Relaxed structures: In0.25Ga0.75As0.1875Sb0.8125/In0.1875Al0.8125As0.1875Sb0.8125 on GaSb(001)

Each layer is strained to the substrate's lattice, and an alloy is one quasirandom cell.

A superlattice of the two layers (Al19As8Ga17In12Sb40), relaxed in r2SCAN:
96
Lattice="8.6394 0 0 0 8.6394 0 0 0 36.9161" pbc="T T T"
In 0.105 0.071 0.733
Ga 0.017 4.235 0.663
Ga 4.303 4.326 0.786
Ga 4.193 8.613 0.819
Sb 2.126 4.363 2.247
Sb 6.512 4.366 2.233
As 2.222 8.574 2.307
Sb 6.405 8.584 2.25
Ga 2.151 6.554 3.744
In 2.163 2.074 3.833
Ga 6.502 6.494 3.802
In 6.486 2.144 3.921
Sb 0.015 6.516 5.332
Sb 4.316 6.495 5.295
Sb 0.036 2.122 5.613
Sb 4.29 2.126 5.575
Ga 4.324 4.384 6.877
Ga 8.634 4.405 6.938
Ga 0.081 8.543 7.043
Ga 4.249 8.554 6.986
Sb 2.194 4.443 8.378
As 2.187 8.496 8.39
Sb 6.44 4.363 8.46
Sb 6.461 8.602 8.477
In 2.175 2.065 9.84
Ga 2.259 6.559 9.926
Ga 6.453 2.156 9.958
Ga 6.354 6.495 10.031
Sb 0.016 6.448 11.348
As 4.279 6.532 11.412
Sb 8.582 2.216 11.495
Sb 4.365 2.125 11.552
Ga 4.312 4.481 12.82
Ga 0.004 4.397 12.958
Ga 4.267 8.489 12.979
In 0.073 8.583 13.099
Sb 2.209 4.441 14.396
Sb 6.43 4.467 14.415
As 2.3 8.498 14.498
Sb 6.362 8.518 14.58
In 2.243 2.084 15.898
Ga 2.232 6.54 16.012
In 6.409 2.217 16.061
Ga 6.435 6.447 16.154
Sb 0.051 6.427 17.524
Sb 0.064 2.23 17.604
Sb 4.29 6.489 17.712
Sb 4.257 2.147 17.787
Al 0.069 4.346 19.166
Al 4.27 4.317 19.25
In 0.048 8.625 19.226
Al 4.28 0.005 19.312
Sb 6.509 4.24 20.658
Sb 6.43 0.112 20.823
Sb 2.149 4.33 20.827
Sb 2.214 0.015 20.986
In 6.434 6.447 22.333
Al 6.575 2.228 22.394
Al 2.194 6.432 22.432
Al 2.067 2.234 22.469
As 8.611 2.298 23.833
Sb 4.35 2.211 23.9
Sb 0.043 6.369 23.925
Sb 4.269 6.451 24.073
In 8.638 0.115 25.339
Al 8.546 4.209 25.438
Al 4.322 0.067 25.469
Al 4.432 4.267 25.566
Sb 2.139 4.269 26.929
As 6.517 4.268 26.932
Sb 6.44 0.029 27.033
Sb 2.2 0.05 27.04
Al 6.478 6.336 28.354
Al 2.174 6.441 28.45
Al 6.56 2.285 28.458
Al 2.063 2.203 28.557
Sb 4.33 2.192 29.945
As 8.614 2.274 29.87
Sb 8.616 6.369 29.908
Sb 4.354 6.443 29.997
In 8.622 0.105 31.388
Al 8.637 4.19 31.424
Al 4.327 0.042 31.49
Al 4.32 4.274 31.543
Sb 6.507 4.174 33.014
Sb 2.13 4.256 33.02
Sb 2.204 0.046 33.086
Sb 6.424 0.149 33.072
Al 2.163 6.445 34.505
In 6.463 6.471 34.559
Al 2.079 2.184 34.684
Al 6.559 2.176 34.756
As 0.026 2.23 36.098
Sb 0.099 6.401 36.102
Sb 4.289 2.151 36.211
Sb 4.209 6.469 36.18
